Relaxed point defects in Bi4Sb2S9 (C2/c)

Each is one defect in a periodic cell, named by the atoms that it adds and removes. Nearby atoms may have rearranged, and its site needn't be the most stable one. Unless it was free, the lattice is the bulk crystal's, which may come from another functional.

Ti in place of one Bi atom (Bi23S54Sb12Ti, charge +1), loosely relaxed in r2SCAN+rVV10:
90
Lattice="11.3984 0 0.245 5.6992 11.5477 0.1225 0.2512 0 18.9568" pbc="T T T"
Bi 9.559 0.072 0.536
Bi 3.859 3.838 0.462
Bi 9.47 7.701 0.583
S 5.923 5.052 1.529
S 11.684 1.199 1.585
S 11.606 8.842 1.6
S 7.537 9.547 1.606
S 7.573 1.889 1.691
S 13.239 5.676 1.796
S 3.767 1.087 1.873
S 9.41 4.991 2.082
S 15.101 8.8 2.083
Sb 5.625 7.682 3.026
Sb 11.323 3.814 3.226
Sb 11.387 11.513 3.162
Bi 7.62 11.404 3.526
Bi 7.59 3.737 3.6
Bi 13.304 7.581 3.653
S 4.058 6.414 4.536
S 9.769 10.228 4.634
S 9.723 2.552 4.723
S 5.731 9.552 4.83
S 5.775 1.784 4.853
S 11.464 5.668 5.004
S 1.732 2.499 5.11
S 7.525 6.488 5.189
S 13.208 10.219 5.405
Bi 3.899 3.698 6.102
Bi 9.655 7.683 6.311
Bi 15.316 11.436 6.511
Sb 5.901 7.719 6.65
Sb 11.615 3.885 6.843
Sb 11.561 11.505 6.825
S 7.81 8.9 7.848
S 7.773 1.111 7.9
S 13.569 5.065 7.908
S 3.981 1.92 8.078
S 5.697 5.064 8.064
S 9.739 5.8 8.208
S 11.278 9.012 8.394
S 11.255 1.276 8.455
S 15.507 9.63 8.497
Bi 1.973 0.08 9.213
Bi 7.779 3.921 9.242
Bi 13.446 7.883 9.406
Bi 4.046 3.942 9.831
Bi 9.629 7.608 10.099
Bi 9.565 0.055 10.187
S 2.029 2.139 10.976
S 6.063 2.646 10.958
S 7.628 5.812 11.114
S 11.747 6.442 11.161
S 3.881 6.695 11.324
S 13.234 9.693 11.328
S 9.537 2.782 11.432
S 6.05 10.72 11.364
S 9.118 10.409 11.741
Ti 1.997 0.599 12.632
Sb 11.465 3.927 12.604
Sb 5.823 7.829 12.591
Sb 11.169 11.481 12.665
Bi 7.675 3.933 12.995
Bi 13.436 7.782 13.155
S 3.79 1.17 14.002
S 11.762 1.782 14.194
S 9.871 5.018 14.173
S 5.895 5.917 14.299
S 15.552 8.998 14.296
S 11.492 9.702 14.443
S 7.583 1.203 14.566
S 13.371 5.061 14.737
S 7.518 9.046 14.718
Bi 4.125 3.895 15.631
Bi 9.799 0.085 15.686
Bi 9.647 7.762 15.713
Sb 5.974 7.705 16.186
Sb 11.8 3.853 16.266
Sb 11.789 11.484 16.289
S 2.295 2.658 17.138
S 7.896 6.516 17.303
S 13.699 10.322 17.332
S 4.14 5.711 17.537
S 9.844 1.948 17.614
S 9.892 9.543 17.649
S 5.757 10.327 17.622
S 5.802 2.586 17.681
S 11.411 6.268 17.733
Bi 7.898 11.432 18.69
Bi 7.889 3.772 18.774
Bi 13.502 7.475 18.837

Ti in place of one Bi atom (Bi23S54Sb12Ti, charge -1, atomic moments summing to 1.5 μB), loosely relaxed in r2SCAN+rVV10:
90
Lattice="11.3984 0 0.245 5.6992 11.5477 0.1225 0.2512 0 18.9568" pbc="T T T"
Bi 3.865 3.973 0.355
Bi 9.46 7.759 0.442
Bi 9.504 0.093 0.515
S 5.958 5.173 1.431
S 11.575 8.916 1.534
S 11.622 1.241 1.627
S 7.523 1.968 1.599
S 7.532 9.589 1.628
S 13.183 5.727 1.699
S 3.724 1.205 1.913
S 9.446 5.052 2.051
S 15.094 8.85 2.098
Sb 5.644 0.056 3.039
Sb 5.606 7.716 3.047
Sb 11.329 3.828 3.21
Bi 7.591 3.783 3.527
Bi 7.606 11.431 3.539
Bi 13.291 7.574 3.602
S 4.011 6.392 4.482
S 9.694 2.55 4.638
S 9.785 10.254 4.606
S 5.797 1.836 4.87
S 5.74 9.556 4.879
S 11.492 5.655 5.02
S 1.729 2.475 5.128
S 7.463 6.43 5.182
S 13.283 10.259 5.379
Bi 3.867 3.683 6.243
Bi 9.624 7.601 6.306
Bi 15.366 11.468 6.594
Sb 5.903 7.707 6.689
Sb 11.551 3.821 6.844
Sb 11.617 11.476 6.799
S 7.809 8.852 7.843
S 7.765 1.118 7.918
S 13.462 4.96 7.992
S 3.958 1.838 8.143
S 5.542 5.09 8.225
S 9.696 5.738 8.166
S 11.319 8.947 8.288
S 15.528 9.628 8.497
S 11.253 1.302 8.588
Bi 7.653 3.959 9.299
Bi 13.463 7.805 9.367
Bi 1.965 0.065 9.452
Bi 3.894 3.725 10.002
Bi 9.673 7.614 10.078
Bi 9.526 0.007 10.234
S 11.786 6.357 11.041
S 6.041 2.669 11.064
S 7.696 5.847 11.164
S 2.148 1.874 11.29
S 3.885 6.621 11.307
S 13.213 9.597 11.28
S 5.932 10.627 11.441
S 9.502 2.704 11.473
S 9.211 10.156 11.763
Sb 5.77 7.88 12.53
Sb 11.536 3.738 12.565
Sb 11.12 11.42 12.703
Ti 1.911 0.052 13.125
Bi 7.791 3.979 13.079
Bi 13.387 7.666 13.085
S 3.915 0.987 14.229
S 9.995 5.017 14.171
S 11.684 1.788 14.345
S 5.941 5.983 14.305
S 15.457 8.957 14.263
S 11.639 9.668 14.499
S 7.627 1.238 14.568
S 13.429 4.92 14.595
S 7.427 9.287 14.631
Bi 4.189 3.839 15.529
Bi 9.586 7.925 15.622
Bi 9.804 0.105 15.66
Sb 6.088 0.004 16.148
Sb 5.878 7.783 16.131
Sb 11.848 3.71 16.154
S 2.404 2.611 17.093
S 7.84 6.648 17.236
S 4.099 5.778 17.378
S 13.693 10.37 17.408
S 9.859 1.965 17.599
S 5.847 2.664 17.635
S 11.374 6.515 17.602
S 9.792 9.683 17.571
S 5.748 10.36 17.661
Bi 7.931 3.855 18.712
Bi 7.857 11.498 18.736
Bi 13.455 7.626 18.773

Ti in place of one Bi atom (Bi23S54Sb12Ti, atomic moments summing to 0.8 μB), loosely relaxed in r2SCAN+rVV10:
90
Lattice="11.3984 0 0.245 5.6992 11.5477 0.1225 0.2512 0 18.9568" pbc="T T T"
Bi 3.83 3.859 0.432
Bi 9.562 0.075 0.531
Bi 9.503 7.69 0.573
S 5.912 5.057 1.505
S 11.669 1.231 1.583
S 11.613 8.863 1.622
S 7.524 9.562 1.632
S 7.56 1.888 1.677
S 13.245 5.699 1.8
S 3.759 1.095 1.868
S 9.409 4.987 2.056
S 15.109 8.831 2.109
Sb 5.632 7.707 3.032
Sb 11.325 3.814 3.213
Sb 11.37 11.508 3.164
Bi 7.608 11.424 3.52
Bi 7.586 3.739 3.576
Bi 13.315 7.593 3.667
S 4.068 6.421 4.541
S 9.751 10.238 4.634
S 9.719 2.556 4.7
S 5.768 1.795 4.846
S 5.745 9.554 4.846
S 11.459 5.676 4.998
S 1.735 2.526 5.097
S 7.532 6.485 5.188
S 13.2 10.233 5.395
Bi 3.911 3.71 6.108
Bi 9.66 7.677 6.309
Bi 15.318 11.448 6.522
Sb 5.913 7.718 6.662
Sb 11.612 3.89 6.841
Sb 11.554 11.525 6.821
S 7.823 8.901 7.849
S 7.764 1.128 7.878
S 13.562 5.062 7.902
S 3.979 1.92 8.062
S 5.699 5.067 8.07
S 9.744 5.809 8.211
S 11.302 9.007 8.388
S 11.238 1.275 8.456
S 15.503 9.636 8.488
Bi 7.784 3.929 9.25
Bi 1.96 0.078 9.264
Bi 13.462 7.869 9.408
Bi 4.039 3.911 9.843
Bi 9.647 7.641 10.098
Bi 9.558 0.054 10.202
S 2.007 2.15 10.967
S 6.07 2.647 10.954
S 7.653 5.815 11.123
S 11.754 6.444 11.144
S 3.886 6.655 11.338
S 13.255 9.665 11.328
S 9.543 2.776 11.426
S 6.018 10.716 11.357
S 9.162 10.411 11.725
Sb 11.489 3.916 12.613
Sb 5.814 7.798 12.586
Ti 1.98 0.573 12.651
Sb 11.173 11.514 12.685
Bi 7.709 3.934 13.003
Bi 13.422 7.762 13.154
S 3.834 1.152 14.049
S 9.877 5.037 14.175
S 11.695 1.828 14.26
S 5.906 5.901 14.304
S 15.547 8.964 14.307
S 11.519 9.688 14.444
S 7.587 1.226 14.6
S 13.372 5.011 14.701
S 7.527 9.037 14.719
Bi 4.128 3.832 15.59
Bi 9.786 0.079 15.673
Bi 9.663 7.771 15.727
Sb 11.802 3.729 16.196
Sb 5.985 7.698 16.183
Sb 11.777 11.475 16.287
S 2.317 2.598 17.113
S 7.907 6.513 17.315
S 13.682 10.323 17.358
S 4.095 5.699 17.497
S 9.839 1.936 17.6
S 5.76 10.322 17.629
S 5.785 2.582 17.674
S 9.871 9.571 17.661
S 11.399 6.338 17.776
Bi 7.9 11.424 18.698
Bi 7.869 3.775 18.759
Bi 13.5 7.511 18.84

Ti in place of one Bi atom (Bi23S54Sb12Ti, charge +1), loosely relaxed in HSE06:
90
Lattice="11.3984 0 0.245 5.6992 11.5477 0.1225 0.2512 0 18.9568" pbc="T T T"
Bi 3.896 3.862 0.443
Bi 9.585 0.079 0.506
Bi 9.501 7.708 0.532
S 5.933 5.052 1.514
S 11.689 1.187 1.562
S 11.601 8.824 1.565
S 7.565 9.559 1.604
S 7.577 1.906 1.693
S 13.242 5.687 1.795
S 3.768 1.102 1.915
S 9.401 5.003 2.118
S 15.099 8.806 2.115
Sb 5.592 7.708 3.048
Sb 11.283 3.834 3.243
Sb 11.352 11.522 3.182
Bi 7.653 11.381 3.5
Bi 7.617 3.714 3.583
Bi 13.332 7.558 3.624
S 4.058 6.426 4.507
S 9.772 10.231 4.609
S 9.727 2.556 4.699
S 5.732 9.532 4.831
S 5.783 1.748 4.853
S 11.462 5.645 5.005
S 1.731 2.511 5.137
S 7.522 6.497 5.218
S 13.213 10.215 5.445
Bi 3.875 3.681 6.122
Bi 9.622 7.668 6.335
Bi 15.292 11.415 6.541
Sb 5.937 7.756 6.632
Sb 11.649 3.906 6.821
Sb 11.605 11.526 6.806
S 7.813 8.923 7.808
S 7.78 1.123 7.871
S 13.58 5.068 7.866
S 3.983 1.935 8.076
S 5.712 5.061 8.077
S 9.733 5.823 8.208
S 11.272 9.009 8.422
S 11.247 1.279 8.489
S 15.492 9.647 8.5
Bi 1.941 0.104 9.239
Bi 7.764 3.952 9.265
Bi 13.4 7.897 9.439
Bi 4.095 3.92 9.798
Bi 9.679 7.604 10.087
Bi 9.591 0.036 10.165
S 6.092 2.652 10.929
S 2.057 2.114 10.977
S 7.646 5.801 11.126
S 11.76 6.45 11.137
S 13.238 9.681 11.339
S 6.058 10.724 11.348
S 3.872 6.678 11.373
S 9.532 2.76 11.458
S 9.075 10.418 11.791
Ti 1.987 0.602 12.622
Sb 11.439 3.864 12.616
Sb 5.777 7.792 12.597
Sb 11.102 11.486 12.697
Bi 7.705 3.947 12.972
Bi 13.452 7.804 13.141
S 3.754 1.162 14.009
S 9.89 4.985 14.145
S 11.767 1.804 14.185
S 5.891 5.931 14.301
S 15.557 8.997 14.269
S 11.472 9.735 14.439
S 7.602 1.193 14.585
S 13.374 5.054 14.772
S 7.513 9.04 14.752
Bi 9.78 0.106 15.711
Bi 4.112 3.914 15.657
Bi 9.613 7.774 15.725
Sb 5.991 7.687 16.156
Sb 11.824 11.482 16.25
Sb 11.843 3.842 16.251
S 2.298 2.667 17.121
S 7.884 6.515 17.259
S 13.702 10.313 17.289
S 4.146 5.709 17.534
S 9.831 1.929 17.616
S 9.886 9.53 17.626
S 5.757 10.328 17.636
S 5.796 2.591 17.701
S 11.408 6.265 17.736
Bi 7.864 11.42 18.715
Bi 7.854 3.757 18.8
Bi 13.459 7.46 18.848

Ti in place of one Bi atom (Bi23S54Sb12Ti, atomic moments summing to 0.9 μB), relaxed in HSE06:
90
Lattice="11.3984 0 0.245 5.6992 11.5477 0.1225 0.2512 0 18.9568" pbc="T T T"
Bi 3.878 3.88 0.417
Bi 9.59 0.063 0.503
Bi 9.537 7.707 0.514
S 5.928 5.058 1.497
S 11.666 1.207 1.574
S 11.613 8.86 1.574
S 7.549 9.574 1.629
S 7.579 1.91 1.679
S 13.239 5.709 1.78
S 3.753 1.106 1.915
S 9.406 5.001 2.107
S 15.107 8.816 2.133
Sb 5.603 7.716 3.055
Sb 11.294 3.839 3.234
Sb 11.338 11.526 3.176
Bi 7.631 11.391 3.503
Bi 7.614 3.715 3.568
Bi 13.33 7.562 3.625
S 4.056 6.423 4.497
S 9.762 10.233 4.594
S 9.728 2.563 4.68
S 5.774 1.759 4.844
S 5.739 9.525 4.844
S 11.469 5.644 5.001
S 1.737 2.514 5.139
S 7.525 6.48 5.212
S 13.219 10.227 5.427
Bi 3.883 3.68 6.138
Bi 9.627 7.654 6.33
Sb 5.952 7.74 6.639
Bi 15.301 11.431 6.55
Sb 11.647 3.899 6.819
Sb 11.606 11.527 6.788
S 7.769 1.136 7.844
S 7.825 8.906 7.795
S 13.572 5.051 7.878
S 3.992 1.924 8.069
S 5.701 5.063 8.094
S 9.743 5.825 8.208
S 11.296 9.001 8.398
S 11.217 1.288 8.491
S 15.492 9.652 8.488
Bi 1.921 0.123 9.303
Bi 7.753 3.962 9.27
Bi 13.419 7.88 9.431
Bi 4.078 3.874 9.823
Bi 9.688 7.639 10.077
Bi 9.574 0.03 10.171
S 6.1 2.655 10.939
S 2.023 2.108 10.994
S 7.668 5.81 11.132
S 11.76 6.46 11.117
S 13.258 9.651 11.324
S 6 10.702 11.341
S 3.874 6.647 11.368
S 9.535 2.757 11.485
S 9.148 10.384 11.756
Sb 11.442 3.877 12.633
Sb 5.764 7.782 12.584
Ti 1.97 0.511 12.686
Sb 11.095 11.512 12.72
Bi 7.723 3.964 12.989
Bi 13.446 7.787 13.13
S 3.825 1.117 14.108
S 9.883 5.032 14.155
S 11.673 1.895 14.298
S 5.889 5.933 14.3
S 15.546 8.976 14.266
S 11.522 9.723 14.443
S 7.605 1.228 14.635
S 13.387 5.024 14.75
S 7.506 9.051 14.734
Bi 4.108 3.861 15.624
Bi 9.756 0.105 15.707
Bi 9.627 7.814 15.724
Sb 5.996 7.685 16.149
Sb 11.84 3.722 16.167
Sb 11.812 11.469 16.257
S 2.319 2.608 17.097
S 7.899 6.524 17.252
S 13.699 10.309 17.316
S 4.111 5.698 17.504
S 9.832 1.917 17.616
S 9.85 9.571 17.637
S 5.765 10.324 17.646
S 5.788 2.587 17.702
S 11.397 6.366 17.754
Bi 7.858 11.424 18.733
Bi 7.844 3.762 18.788
Bi 13.46 7.505 18.844

Ti in place of one Bi atom (Bi23S54Sb12Ti, charge -1, atomic moments summing to 1.6 μB), relaxed in HSE06:
90
Lattice="11.3984 0 0.245 5.6992 11.5477 0.1225 0.2512 0 18.9568" pbc="T T T"
Bi 3.892 3.98 0.329
Bi 9.51 7.768 0.425
Bi 9.548 0.091 0.494
S 5.952 5.154 1.405
S 11.59 8.913 1.512
S 11.624 1.223 1.621
S 7.536 1.976 1.608
S 7.556 9.606 1.647
S 13.202 5.745 1.713
S 3.722 1.208 1.967
S 9.432 5.056 2.089
S 15.091 8.864 2.149
Sb 5.612 0.062 3.059
Sb 5.572 7.741 3.074
Sb 11.295 3.857 3.22
Bi 7.613 3.761 3.51
Bi 7.636 11.413 3.531
Bi 13.312 7.564 3.585
S 4.007 6.412 4.462
S 9.696 2.568 4.611
S 9.786 10.263 4.591
S 5.803 1.804 4.867
S 5.745 9.524 4.878
S 11.49 5.625 5.018
S 1.734 2.495 5.151
S 7.469 6.441 5.203
S 13.291 10.275 5.406
Bi 3.856 3.666 6.261
Bi 9.606 7.587 6.318
Bi 15.359 11.46 6.604
Sb 5.94 7.721 6.668
Sb 11.586 3.836 6.815
Sb 11.66 11.514 6.773
S 7.821 8.859 7.795
S 7.783 1.141 7.862
S 13.473 4.955 7.955
S 3.958 1.856 8.132
S 5.543 5.092 8.235
S 9.692 5.763 8.162
S 11.32 8.94 8.315
S 15.505 9.654 8.486
S 11.253 1.283 8.599
Bi 7.612 3.976 9.307
Bi 13.431 7.82 9.394
Bi 1.935 0.069 9.501
Bi 3.919 3.702 9.982
Bi 9.712 7.609 10.044
Bi 9.563 0.011 10.204
S 6.051 2.67 11.033
S 11.789 6.386 11.026
S 7.7 5.828 11.162
S 2.149 1.898 11.264
S 3.866 6.596 11.348
S 13.238 9.587 11.283
S 5.918 10.626 11.423
S 9.509 2.708 11.508
S 9.206 10.153 11.785
Sb 5.725 7.813 12.532
Sb 11.497 3.745 12.594
Sb 11.064 11.424 12.711
Bi 7.812 4.003 13.049
Ti 1.906 0.075 13.091
Bi 13.408 7.706 13.08
S 9.984 5.045 14.127
S 3.951 1.003 14.244
S 15.476 8.945 14.233
S 11.648 1.873 14.345
S 5.925 5.99 14.3
S 11.625 9.701 14.477
S 7.629 1.234 14.616
S 13.423 4.935 14.636
S 7.437 9.211 14.668
Bi 4.154 3.834 15.54
Bi 9.578 7.934 15.643
Bi 9.75 0.108 15.703
Sb 11.872 3.7 16.128
Sb 5.915 7.755 16.105
Sb 11.795 11.524 16.234
S 2.385 2.594 17.042
S 7.857 6.632 17.195
S 4.077 5.744 17.384
S 13.707 10.35 17.359
S 9.849 1.937 17.604
S 11.385 6.512 17.646
S 9.78 9.658 17.576
S 5.826 2.654 17.656
S 5.763 10.352 17.695
Bi 7.877 3.832 18.733
Bi 13.438 7.599 18.796
Bi 7.828 11.482 18.778
